Relaxed surfaces of SmRhIn (P-62m)

Miller indices refer to the conventional cell with roughly a = 7.5 Å, c = 4.0 Å. A slab's termination, or an adsorbate's site, needn't be the most stable one. Unless it was free, the lattice is the bulk crystal's, which may come from another functional.

A (11-21) slab with CO added as an adsorbate (CIn12ORh12Sm12), relaxed in r2SCAN with the first 18 atoms held:
38
Lattice="8.528 0 0 -1.4734 8.3998 0 0 0 25.0436" pbc="T T F"
Rh 6.216 3.832 6.796
Rh 2.7 6.785 6.796
Sm 4.621 1.258 6.875
Sm 0.441 4.769 6.875
In 7.872 1.656 7.085
In 0.271 8.04 7.085
Sm 5.677 6.76 7.415
In 3.637 4.33 7.686
Rh 1.88 2.239 7.875
Rh 6.124 0.523 9.218
Rh -0.543 6.123 9.218
Sm 6.45 3.523 9.466
Sm 2.356 6.962 9.466
In 3.632 1.762 9.909
In 1.108 3.882 9.909
Sm 0.496 0.59 10.091
Rh 3.721 4.43 10.587
In 5.492 6.539 10.575
Rh 7.979 2.743 11.997
Rh 1.323 8.333 11.996
Sm 5.693 0.784 12.221
Sm -0.211 5.742 12.222
In 5.483 4.002 12.637
In 2.994 6.092 12.636
Sm 2.354 2.803 12.77
In 0.282 0.335 13.237
Rh 5.551 6.61 13.611
Rh 4.606 2.217 14.703
Rh 1.386 4.92 14.704
Sm 7.568 2.963 14.82
Sm 1.612 7.966 14.817
In 6.234 0.063 15.5
Sm 4.16 4.956 15.453
In -1.015 6.155 15.5
Rh 0.369 0.446 15.984
In 2.104 2.503 15.992
C 0.252 0.333 17.828
O 0.189 0.274 18.978

A (11-21) slab with CO added as an adsorbate (CIn12ORh12Sm12), relaxed in r2SCAN with the first 18 atoms held:
38
Lattice="8.528 0 0 -1.4734 8.3998 0 0 0 25.0436" pbc="T T F"
In 2.257 2.687 6.458
Rh 0.57 0.678 6.645
In 6.418 0.023 7.046
In -1.086 6.325 7.046
Sm 4.26 5.072 7.128
Sm 7.655 3.013 7.679
Sm 1.645 8.061 7.679
Rh 4.723 2.251 7.804
Rh 1.402 5.041 7.804
In 0.298 0.355 9.231
Rh 5.581 6.645 9.218
Sm 2.356 2.805 9.715
In 5.492 3.978 9.896
In 2.969 6.097 9.896
Sm 5.69 0.777 10.339
Sm -0.217 5.739 10.339
Rh 7.985 2.738 10.587
Rh 1.317 8.338 10.587
Rh 3.753 4.47 11.935
In 5.517 6.571 11.976
Sm 0.524 0.624 12.437
In 3.63 1.811 12.669
In 1.156 3.888 12.672
Sm 6.488 3.531 13.058
Sm 2.354 7.002 13.06
Rh 6.163 0.543 13.405
Rh -0.532 6.165 13.406
In 3.753 4.471 14.763
Rh 2.013 2.395 14.993
Sm 5.746 6.845 15.158
In 7.905 1.708 15.436
In 0.313 8.082 15.439
Sm 4.717 1.281 15.715
Rh 6.296 3.909 15.722
Sm 0.443 4.872 15.719
Rh 2.76 6.878 15.723
C 2.195 2.65 16.805
O 2.292 2.814 17.958

A (11-21) slab with CO added as an adsorbate (CIn12ORh12Sm12), relaxed in r2SCAN with the first 18 atoms held:
38
Lattice="8.528 0 0 -1.4734 8.3998 0 0 0 25.0436" pbc="T T F"
In 2.257 2.687 6.458
Rh 0.57 0.678 6.645
In 6.418 0.023 7.046
In -1.086 6.325 7.046
Sm 4.26 5.072 7.128
Sm 7.655 3.013 7.679
Sm 1.645 8.061 7.679
Rh 4.723 2.251 7.804
Rh 1.402 5.041 7.804
In 0.298 0.355 9.231
Rh 5.581 6.645 9.218
Sm 2.356 2.805 9.715
In 5.492 3.978 9.896
In 2.969 6.097 9.896
Sm 5.69 0.777 10.339
Sm -0.217 5.739 10.339
Rh 7.985 2.738 10.587
Rh 1.317 8.338 10.587
Rh 3.721 4.442 11.904
In 5.498 6.559 11.993
Sm 0.512 0.619 12.475
In 3.674 1.792 12.635
In 1.115 3.916 12.629
Sm 2.337 6.992 13.047
Sm 6.453 3.531 13.067
Rh 6.129 0.478 13.473
Rh -0.576 6.116 13.473
Rh 1.843 2.174 14.65
In 3.564 4.359 14.757
Sm 5.633 6.74 15.209
In 7.827 1.668 15.445
In 0.306 7.988 15.417
Rh 6.181 3.886 15.712
Sm 0.458 4.704 15.74
Sm 4.564 1.412 15.775
Rh 2.731 6.682 16.044
C 3.085 7.717 17.52
O 4.748 0.311 18.143
